Relaxed surfaces of Ba3BiO (Pm-3m)

Miller indices refer to the conventional cell with roughly a = 5.4 Å. A slab's termination, or an adsorbate's site, needn't be the most stable one. Unless it was free, the lattice is the bulk crystal's, which may come from another functional.

A (110) slab (12 Ba, 4 Bi and 4 O atoms), relaxed in r2SCAN:
20
Lattice="5.4479 0 0 0 7.7045 0 0 0 31.209" pbc="T T F"
Ba 2.724 5.574 8.061
Ba 0 0.24 9.552
O 2.724 7.434 9.819
Bi 0 4.025 10.014
Ba 2.724 2.048 11.495
Ba 2.724 5.915 11.879
Bi 0 0.03 13.643
Ba 0 3.829 13.696
O 2.724 3.772 13.681
Ba 2.724 1.807 15.481
Ba 2.724 5.659 15.728
O 2.724 7.624 17.528
Ba 0 7.681 17.513
Bi 0 3.882 17.566
Ba 2.724 2.063 19.33
Ba 2.724 5.9 19.714
Bi 0 0.172 21.195
O 2.724 3.582 21.39
Ba 0 4.092 21.657
Ba 2.724 1.722 23.148

A (110) slab (12 Ba, 4 Bi and 4 O atoms), relaxed in r2SCAN with the first 10 atoms held:
20
Lattice="5.4479 0 0 0 7.7045 0 0 0 29.2829" pbc="T T F"
Ba 2.724 1.926 11.752
Ba 2.724 5.778 11.752
Bi 0 0 13.678
Ba 0 3.852 13.678
O 2.724 3.852 13.678
Ba 2.724 1.926 15.605
Ba 2.724 5.778 15.605
Ba 0 0 17.531
O 2.724 0 17.531
Bi 0 3.852 17.531
Ba 2.724 1.884 7.835
Ba 2.724 5.82 7.835
O 2.724 0 9.672
Bi 0 3.852 9.821
Ba 0 0 9.895
Ba 2.724 1.863 19.761
Ba 2.724 5.841 19.761
Bi 0 0 21.128
O 2.724 3.852 21.195
Ba 0 3.852 21.81

A (100) slab (9 Ba, 3 Bi and 3 O atoms), relaxed in r2SCAN with the first 5 atoms held:
15
Lattice="5.4479 0 0 0 5.4479 0 0 0 29.4198" pbc="T T F"
Bi 0 0 13.348
Ba 2.724 2.724 13.348
Ba 2.724 0 16.072
Ba 0 2.724 16.072
O 2.724 2.724 16.072
Ba 2.724 2.724 7.745
Bi 0 0 8.156
O 2.724 2.724 10.427
Ba 2.724 0 10.585
Ba 0 2.724 10.585
Bi 0 0 18.824
Ba 2.724 2.724 18.851
O 2.724 2.724 21.385
Ba 2.724 0 21.778
Ba 0 2.724 21.778

A (211) slab (18 Ba, 6 Bi and 6 O atoms), relaxed in r2SCAN:
30
Lattice="7.7045 0 0 0 9.4361 0 0 0 29.1446" pbc="T T F"
Ba 7.597 9.336 7.334
Ba 3.738 2.633 8.981
Bi 7.587 3.066 9.222
O 7.586 7.852 9.184
Ba 1.815 6.28 9.737
Ba 5.641 6.293 9.723
O 3.735 4.597 11.039
Ba 7.586 9.396 11.236
Bi 3.734 9.426 11.401
Ba 1.803 3.206 12.356
Ba 5.675 3.214 12.354
Ba 3.737 6.329 13.333
Bi 7.59 6.282 13.401
O 7.587 1.633 13.54
Ba 5.658 0.004 14.573
Ba 1.806 9.432 14.572
O 3.735 7.803 15.605
Bi 3.738 3.154 15.744
Ba 7.59 3.107 15.812
Ba 1.823 6.222 16.791
Ba 5.656 6.23 16.788
Bi 7.586 0.01 17.744
Ba 3.733 0.04 17.909
O 7.588 4.839 18.106
Ba 1.789 3.143 19.422
Ba 5.667 3.156 19.407
Bi 3.735 6.37 19.923
O 3.734 1.584 19.961
Ba 7.59 6.803 20.163
Ba 3.745 0.1 21.81

A (210) slab (36 Ba, 12 Bi and 12 O atoms), relaxed in r2SCAN with the first 24 atoms held:
60
Lattice="10.8958 0 0 0 12.1819 0 0 0 30.4183" pbc="T T F"
Ba 2.724 3.655 12.773
Ba 8.172 3.655 12.773
Bi 0 9.746 12.773
Bi 5.448 9.746 12.773
Ba 0 1.218 13.991
O 2.724 1.218 13.991
Ba 5.448 1.218 13.991
O 8.172 1.218 13.991
Ba 2.724 7.309 13.991
Ba 8.172 7.309 13.991
Bi 0 4.873 15.209
Bi 5.448 4.873 15.209
Ba 2.724 10.964 15.209
Ba 8.172 10.964 15.209
Ba 2.724 2.436 16.427
Ba 8.172 2.436 16.427
Ba 0 8.527 16.427
O 2.724 8.527 16.427
Ba 5.448 8.527 16.427
O 8.172 8.527 16.427
Bi 0 0 17.646
Bi 5.448 0 17.646
Ba 2.724 6.091 17.646
Ba 8.172 6.091 17.646
Ba 9.003 10.011 7.041
Ba 1.518 0.532 7.782
Bi 10.669 7.117 8.192
Ba 5.412 11.509 8.638
Ba 8.239 4.66 9.014
Ba 2.586 4.837 8.978
O 7.829 10.715 9.05
O 2.89 11.252 9.15
Ba 2.368 8.871 9.781
Ba 8 8.491 10.321
Bi 5.453 2.517 10.512
Bi 0.069 2.572 10.53
Ba 8.445 0.013 11.032
O 2.68 5.948 11.398
Ba 2.727 0.031 11.499
O 8.111 5.98 11.494
Ba 5.327 6.105 11.51
Ba 0.006 6.155 11.562
Ba 5.454 3.59 18.857
Ba 10.775 3.64 18.908
O 2.663 3.766 18.924
Ba 8.175 9.715 18.92
O 8.128 3.797 19.02
Ba 2.997 9.733 19.386
Bi 0.005 7.228 19.906
Bi 5.517 7.174 19.888
Ba 2.552 1.255 20.097
Ba 7.816 0.875 20.637
O 8.337 10.675 21.269
Ba 8.034 4.908 21.441
Ba 2.791 5.086 21.404
O 2.381 11.213 21.368
Ba 10.86 10.418 21.78
Bi 5.221 2.628 22.226
Ba 6.966 9.214 22.637
Ba 3.556 11.917 23.378
